Relaxed surfaces of Pt7Ni2 (P-31m)

Miller indices refer to the conventional cell with roughly a = 4.7 Å, c = 6.7 Å. A slab's termination, or an adsorbate's site, needn't be the most stable one. Unless it was free, the lattice is the bulk crystal's, which may come from another functional.

A (0001) slab with H added as an adsorbate (HNi12Pt42, net moment 0.6 μB), relaxed in r2SCAN with the first 27 atoms held:
55
Lattice="0 8.2535 0 -7.1477 4.1267 0 0 0 25.169" pbc="T T F"
Pt -0.809 1.402 5.89
Pt -3.192 2.725 5.89
Pt -5.529 4.127 5.89
Pt -0.764 4.127 5.89
Pt -3.192 5.529 5.89
Pt -5.575 6.852 5.89
Pt -0.809 6.852 5.89
Pt -3.146 8.253 5.89
Pt -5.575 9.655 5.89
Pt 0 0 8.024
Ni -2.383 1.376 8.022
Ni -4.765 2.751 8.022
Ni 0 2.751 8.022
Pt -2.383 4.127 8.024
Ni -4.765 5.502 8.022
Ni 0 5.502 8.022
Ni -2.383 6.878 8.022
Pt -4.765 8.253 8.024
Pt -1.573 2.725 10.151
Pt -4.001 4.127 10.151
Pt -6.338 5.529 10.151
Pt -1.573 5.529 10.151
Pt -3.956 6.851 10.151
Pt -6.384 8.253 10.151
Pt -1.619 8.253 10.151
Pt -3.956 9.655 10.151
Pt -6.338 10.978 10.151
Pt -0.807 1.398 12.511
Pt -3.191 2.719 12.518
Pt -5.526 4.124 12.517
Pt -0.759 4.122 12.518
Pt -3.184 5.515 12.521
Pt -5.561 6.844 12.512
Pt -0.808 6.847 12.517
Pt -3.146 8.238 12.512
Pt -5.572 9.651 12.514
Pt -0.004 0.006 14.638
Ni -2.379 1.396 14.64
Ni -0.019 2.758 14.64
Pt -4.764 8.251 14.643
Ni -7.145 9.627 14.642
Ni -4.764 11.001 14.642
Pt -2.345 4.062 14.66
Ni -4.759 5.492 14.658
Ni -2.377 6.868 14.658
Pt -4.008 4.134 16.776
Pt -6.344 5.536 16.78
Pt -1.576 5.538 16.776
Pt -3.959 6.857 16.783
Pt -6.382 8.26 16.78
Pt -1.622 8.262 16.78
Pt -3.962 9.657 16.78
Pt -6.343 10.987 16.779
Pt -1.589 2.753 16.926
H -1.425 2.468 18.451

A (0001) slab with H added as an adsorbate (HNi12Pt42, net moment 0.3 μB), relaxed in r2SCAN with the first 27 atoms held:
55
Lattice="0 8.2535 0 -7.1477 4.1267 0 0 0 25.169" pbc="T T F"
Pt -0.809 1.402 5.89
Pt -3.192 2.725 5.89
Pt -5.529 4.127 5.89
Pt -0.764 4.127 5.89
Pt -3.192 5.529 5.89
Pt -5.575 6.852 5.89
Pt -0.809 6.852 5.89
Pt -3.146 8.253 5.89
Pt -5.575 9.655 5.89
Pt 0 0 8.024
Ni -2.383 1.376 8.022
Ni -4.765 2.751 8.022
Ni 0 2.751 8.022
Pt -2.383 4.127 8.024
Ni -4.765 5.502 8.022
Ni 0 5.502 8.022
Ni -2.383 6.878 8.022
Pt -4.765 8.253 8.024
Pt -1.573 2.725 10.151
Pt -4.001 4.127 10.151
Pt -6.338 5.529 10.151
Pt -1.573 5.529 10.151
Pt -3.956 6.851 10.151
Pt -6.384 8.253 10.151
Pt -1.619 8.253 10.151
Pt -3.956 9.655 10.151
Pt -6.338 10.978 10.151
Pt -0.81 1.403 12.514
Pt -3.193 2.724 12.514
Pt -5.531 4.129 12.516
Pt -0.762 4.126 12.512
Pt -3.193 5.526 12.516
Pt -5.571 6.852 12.516
Pt -0.811 6.851 12.512
Pt -3.145 8.253 12.514
Pt -5.574 9.657 12.512
Ni -0.001 2.754 14.639
Pt -2.373 4.112 14.643
Ni -4.765 5.502 14.647
Ni 0 5.502 14.633
Ni -2.379 6.877 14.639
Pt -4.757 8.269 14.643
Pt -0.018 8.253 14.643
Ni -4.767 11.002 14.639
Ni -2.383 1.376 14.65
Pt -1.563 2.761 16.838
Pt -4.007 4.133 16.776
Pt -6.33 5.531 16.776
Pt -1.576 5.527 16.777
Pt -3.958 6.844 16.776
Pt -1.593 8.226 16.838
Pt -6.381 8.251 16.777
Pt -3.992 9.646 16.838
Pt -6.338 10.982 16.777
H -2.383 1.376 17.743

A (0001) slab with S added as an adsorbate (Ni12Pt42S, net moment 1 μB), relaxed in r2SCAN with the first 27 atoms held:
55
Lattice="0 8.2535 0 -7.1477 4.1267 0 0 0 25.169" pbc="T T F"
Pt -0.809 1.402 5.89
Pt -3.192 2.725 5.89
Pt -5.529 4.127 5.89
Pt -0.764 4.127 5.89
Pt -3.192 5.529 5.89
Pt -5.575 6.852 5.89
Pt -0.809 6.852 5.89
Pt -3.146 8.253 5.89
Pt -5.575 9.655 5.89
Pt 0 0 8.024
Ni -2.383 1.376 8.022
Ni -4.765 2.751 8.022
Ni 0 2.751 8.022
Pt -2.383 4.127 8.024
Ni -4.765 5.502 8.022
Ni 0 5.502 8.022
Ni -2.383 6.878 8.022
Pt -4.765 8.253 8.024
Pt -1.573 2.725 10.151
Pt -4.001 4.127 10.151
Pt -6.338 5.529 10.151
Pt -1.573 5.529 10.151
Pt -3.956 6.851 10.151
Pt -6.384 8.253 10.151
Pt -1.619 8.253 10.151
Pt -3.956 9.655 10.151
Pt -6.338 10.978 10.151
Pt -0.805 1.402 12.515
Pt -3.194 2.729 12.515
Pt -5.539 4.136 12.528
Pt -0.759 4.124 12.509
Pt -3.195 5.515 12.528
Pt -0.815 6.849 12.509
Pt -5.562 6.856 12.528
Pt -3.149 8.249 12.515
Pt -5.574 9.662 12.509
Ni -2.383 1.376 14.626
Ni -0.015 2.761 14.648
Ni 0 5.502 14.621
Ni -2.366 6.886 14.648
Ni -4.767 10.987 14.648
Pt -2.335 4.083 14.657
Ni -4.765 5.502 14.654
Pt -0.061 8.234 14.657
Pt -4.751 8.316 14.657
Pt -4.018 4.138 16.762
Pt -6.32 5.537 16.762
Pt -1.573 5.542 16.77
Pt -3.957 6.831 16.762
Pt -6.395 8.247 16.77
Pt -6.327 10.972 16.77
Pt -1.586 2.8 16.907
Pt -1.547 8.227 16.907
Pt -4.015 9.606 16.907
S -2.383 1.376 18.519

A (0001) slab with S added as an adsorbate (Ni12Pt42S, net moment 0.9 μB), relaxed in r2SCAN with the first 27 atoms held:
55
Lattice="0 8.2535 0 -7.1477 4.1267 0 0 0 25.169" pbc="T T F"
Pt -0.809 1.402 5.89
Pt -3.192 2.725 5.89
Pt -5.529 4.127 5.89
Pt -0.764 4.127 5.89
Pt -3.192 5.529 5.89
Pt -5.575 6.852 5.89
Pt -0.809 6.852 5.89
Pt -3.146 8.253 5.89
Pt -5.575 9.655 5.89
Pt 0 0 8.024
Ni -2.383 1.376 8.022
Ni -4.765 2.751 8.022
Ni 0 2.751 8.022
Pt -2.383 4.127 8.024
Ni -4.765 5.502 8.022
Ni 0 5.502 8.022
Ni -2.383 6.878 8.022
Pt -4.765 8.253 8.024
Pt -1.573 2.725 10.151
Pt -4.001 4.127 10.151
Pt -6.338 5.529 10.151
Pt -1.573 5.529 10.151
Pt -3.956 6.851 10.151
Pt -6.384 8.253 10.151
Pt -1.619 8.253 10.151
Pt -3.956 9.655 10.151
Pt -6.338 10.978 10.151
Pt -0.809 1.4 12.516
Pt -3.192 2.723 12.514
Pt -5.531 4.123 12.529
Pt -0.762 4.126 12.514
Pt -3.183 5.514 12.515
Pt -5.566 6.842 12.51
Pt -0.805 6.851 12.529
Pt -3.142 8.241 12.51
Pt -5.572 9.65 12.51
Ni -7.138 6.858 14.643
Pt -4.757 8.239 14.629
Ni -7.136 9.619 14.643
Ni -2.37 9.611 14.643
Ni -4.762 10.99 14.643
Pt -0.014 0.025 14.669
Pt -2.35 4.07 14.657
Ni -4.788 5.481 14.655
Ni -2.353 6.887 14.655
Pt -3.999 4.116 16.759
Pt -1.565 5.521 16.759
Pt -3.946 6.835 16.757
Pt -6.357 8.256 16.78
Pt -3.971 9.634 16.78
Pt -6.316 10.939 16.779
Pt -1.613 2.793 16.878
Pt -6.279 5.497 16.903
Pt -1.621 8.186 16.903
S -0.799 1.384 18.484
